Relaxed structures from a DFT study of the Si adatom on Si-terminated C40 TaSi2(10-10)

They can include metastable forms and reference structures, such as a clean host or a free molecule. Learned potentials proposed many of the starting structures, and made any amorphous part.

A slab (Si91Ta36), relaxed in r2SCAN with the first 54 atoms held:
127
Lattice="14.3298 0 0 4.7766 13.1139 0 0 0 24" pbc="T T F"
Si 2.388 1.093 6.5
Si 7.165 1.093 6.5
Si 11.941 1.093 6.5
Si 7.165 7.65 6.5
Si 11.941 7.65 6.5
Si 16.718 7.65 6.5
Si 1.253 3.278 7.155
Si 6.03 3.278 7.155
Si 10.806 3.278 7.155
Si 3.523 5.464 7.155
Si 8.3 5.464 7.155
Si 13.076 5.464 7.155
Si 6.03 9.835 7.155
Si 10.806 9.835 7.155
Si 15.583 9.835 7.155
Si 8.3 12.021 7.155
Si 13.076 12.021 7.155
Si 17.853 12.021 7.155
Ta 4.777 1.093 7.811
Ta 9.553 1.093 7.811
Ta 14.33 1.093 7.811
Ta 4.777 7.65 7.811
Ta 9.553 7.65 7.811
Ta 14.33 7.65 7.811
Si 3.523 3.278 8.466
Si 8.3 3.278 8.466
Si 13.076 3.278 8.466
Si 6.03 5.464 8.466
Si 10.806 5.464 8.466
Si 15.583 5.464 8.466
Si 8.3 9.835 8.466
Si 13.076 9.835 8.466
Si 17.853 9.835 8.466
Si 6.03 12.021 8.466
Si 10.806 12.021 8.466
Si 15.583 12.021 8.466
Si 2.388 1.093 9.121
Si 7.165 1.093 9.121
Si 11.941 1.093 9.121
Si 7.165 7.65 9.121
Si 11.941 7.65 9.121
Si 16.718 7.65 9.121
Ta 1.194 3.278 9.879
Ta 5.971 3.278 9.879
Ta 10.747 3.278 9.879
Ta 3.583 5.464 9.879
Ta 8.359 5.464 9.879
Ta 13.136 5.464 9.879
Ta 5.971 9.835 9.879
Ta 10.747 9.835 9.879
Ta 15.524 9.835 9.879
Ta 8.359 12.021 9.879
Ta 13.136 12.021 9.879
Ta 17.912 12.021 9.879
Si 9.552 7.651 10.547
Si 4.779 1.09 10.604
Si 9.558 1.092 10.551
Si 14.345 1.092 10.557
Si 4.774 7.655 10.556
Si 14.333 7.652 10.551
Si 3.621 3.274 11.306
Si 8.418 3.281 11.309
Si 13.197 3.285 11.312
Si 10.69 5.448 11.312
Si 15.465 5.447 11.316
Si 5.913 5.463 11.31
Si 3.64 9.845 11.311
Si 8.409 9.839 11.311
Si 13.189 9.841 11.304
Si 5.932 12.005 11.313
Si 10.7 12.007 11.322
Si 15.481 12.004 11.312
Ta 7.161 7.657 11.937
Ta 11.932 7.654 11.942
Ta 2.388 1.082 11.988
Ta 7.158 1.096 11.952
Ta 11.931 1.103 11.95
Ta 16.708 7.656 11.958
Si 5.874 3.269 12.602
Si 3.647 5.48 12.586
Si 8.411 5.46 12.609
Si 13.182 5.468 12.602
Si 8.447 12.023 12.607
Si 13.205 12.024 12.601
Si 17.976 12.039 12.596
Si 10.705 3.265 12.746
Si 15.472 3.267 12.748
Si 5.923 9.828 12.73
Si 10.681 9.798 12.73
Si 15.469 9.83 12.736
Si 9.549 1.103 13.126
Si 14.322 1.099 13.133
Si 4.771 7.648 13.141
Si 9.533 7.628 13.12
Si 14.303 7.654 13.125
Si 4.78 1.08 13.316
Ta 3.564 3.334 14.011
Ta 8.285 3.256 14.009
Ta 13.117 3.255 14.006
Ta 5.98 5.421 14.046
Ta 10.779 5.506 13.98
Ta 15.534 5.529 13.978
Ta 8.31 9.783 13.989
Ta 13.1 9.806 13.999
Ta 17.891 9.825 13.994
Ta 10.807 12 13.992
Ta 6.013 12.084 13.979
Ta 15.559 12.08 13.981
Si 7.149 1.015 14.682
Si 11.897 1.137 14.733
Si 7.078 7.651 14.728
Si 11.872 7.684 14.707
Si 16.581 7.753 14.709
Si 2.507 1.095 14.828
Si 5.833 2.942 15.213
Si 8.453 12.056 15.185
Si 8.453 5.523 15.316
Si 13.178 5.514 15.299
Si 13.23 12.005 15.35
Si 17.972 12.07 15.293
Si 3.533 5.644 15.357
Si 9.54 1.055 15.639
Si 14.385 1.074 15.58
Si 9.534 7.679 15.605
Si 14.281 7.67 15.625
Si 4.737 7.791 15.609
Si 5.061 4.491 16.656

A slab (Si91Ta36), relaxed in r2SCAN with the first 54 atoms held:
127
Lattice="14.3298 0 0 4.7766 13.1139 0 0 0 24" pbc="T T F"
Si 2.388 1.093 6.5
Si 7.165 1.093 6.5
Si 11.941 1.093 6.5
Si 7.165 7.65 6.5
Si 11.941 7.65 6.5
Si 16.718 7.65 6.5
Si 1.253 3.278 7.155
Si 6.03 3.278 7.155
Si 10.806 3.278 7.155
Si 3.523 5.464 7.155
Si 8.3 5.464 7.155
Si 13.076 5.464 7.155
Si 6.03 9.835 7.155
Si 10.806 9.835 7.155
Si 15.583 9.835 7.155
Si 8.3 12.021 7.155
Si 13.076 12.021 7.155
Si 17.853 12.021 7.155
Ta 4.777 1.093 7.811
Ta 9.553 1.093 7.811
Ta 14.33 1.093 7.811
Ta 4.777 7.65 7.811
Ta 9.553 7.65 7.811
Ta 14.33 7.65 7.811
Si 3.523 3.278 8.466
Si 8.3 3.278 8.466
Si 13.076 3.278 8.466
Si 6.03 5.464 8.466
Si 10.806 5.464 8.466
Si 15.583 5.464 8.466
Si 8.3 9.835 8.466
Si 13.076 9.835 8.466
Si 17.853 9.835 8.466
Si 6.03 12.021 8.466
Si 10.806 12.021 8.466
Si 15.583 12.021 8.466
Si 2.388 1.093 9.121
Si 7.165 1.093 9.121
Si 11.941 1.093 9.121
Si 7.165 7.65 9.121
Si 11.941 7.65 9.121
Si 16.718 7.65 9.121
Ta 1.194 3.278 9.879
Ta 5.971 3.278 9.879
Ta 10.747 3.278 9.879
Ta 3.583 5.464 9.879
Ta 8.359 5.464 9.879
Ta 13.136 5.464 9.879
Ta 5.971 9.835 9.879
Ta 10.747 9.835 9.879
Ta 15.524 9.835 9.879
Ta 8.359 12.021 9.879
Ta 13.136 12.021 9.879
Ta 17.912 12.021 9.879
Si 9.555 1.092 10.549
Si 4.777 1.088 10.607
Si 14.344 1.093 10.554
Si 4.778 7.655 10.617
Si 9.55 7.652 10.563
Si 14.34 7.651 10.553
Si 3.619 3.276 11.306
Si 8.411 3.284 11.294
Si 13.199 3.289 11.312
Si 10.701 5.449 11.309
Si 15.481 5.45 11.31
Si 5.926 5.469 11.28
Si 3.633 9.847 11.315
Si 8.403 9.833 11.311
Si 13.193 9.842 11.313
Si 5.929 11.998 11.316
Si 10.701 12.002 11.323
Si 15.468 12.007 11.307
Ta 2.378 1.083 11.977
Ta 7.16 1.105 11.953
Ta 11.924 1.109 11.951
Ta 11.933 7.649 11.961
Ta 16.707 7.643 11.961
Ta 7.149 7.653 11.979
Si 5.872 3.249 12.624
Si 3.688 5.491 12.607
Si 8.417 5.451 12.598
Si 13.231 5.483 12.595
Si 8.438 12.022 12.605
Si 13.197 12.031 12.603
Si 17.974 12.061 12.572
Si 10.697 3.275 12.731
Si 15.469 3.282 12.746
Si 10.682 9.804 12.746
Si 15.473 9.83 12.739
Si 5.904 9.812 12.758
Si 9.537 1.114 13.125
Si 14.316 1.113 13.135
Si 14.327 7.661 13.134
Si 9.533 7.632 13.155
Si 4.753 1.065 13.268
Si 4.746 7.665 13.253
Ta 3.566 3.309 14.014
Ta 8.282 3.258 14.01
Ta 13.108 3.277 14
Ta 6.062 5.419 13.994
Ta 10.818 5.506 13.985
Ta 15.594 5.558 13.979
Ta 8.283 9.784 13.998
Ta 13.117 9.815 14.008
Ta 17.868 9.914 13.979
Ta 10.799 12.017 13.992
Ta 5.992 12.075 13.975
Ta 15.562 12.096 13.972
Si 7.046 1.086 14.698
Si 11.876 1.165 14.731
Si 11.917 7.683 14.734
Si 2.497 1.085 14.824
Si 7.019 7.675 14.843
Si 16.846 7.708 14.771
Si 8.445 12.058 15.181
Si 3.659 5.546 15.347
Si 13.213 5.532 15.294
Si 13.214 12.042 15.323
Si 17.963 12.123 15.308
Si 5.757 3.054 15.364
Si 8.555 5.592 15.365
Si 9.505 1.095 15.617
Si 14.374 1.115 15.581
Si 14.396 7.66 15.585
Si 9.563 7.767 15.628
Si 5.492 6.532 16.445
Si 6.874 4.605 16.643
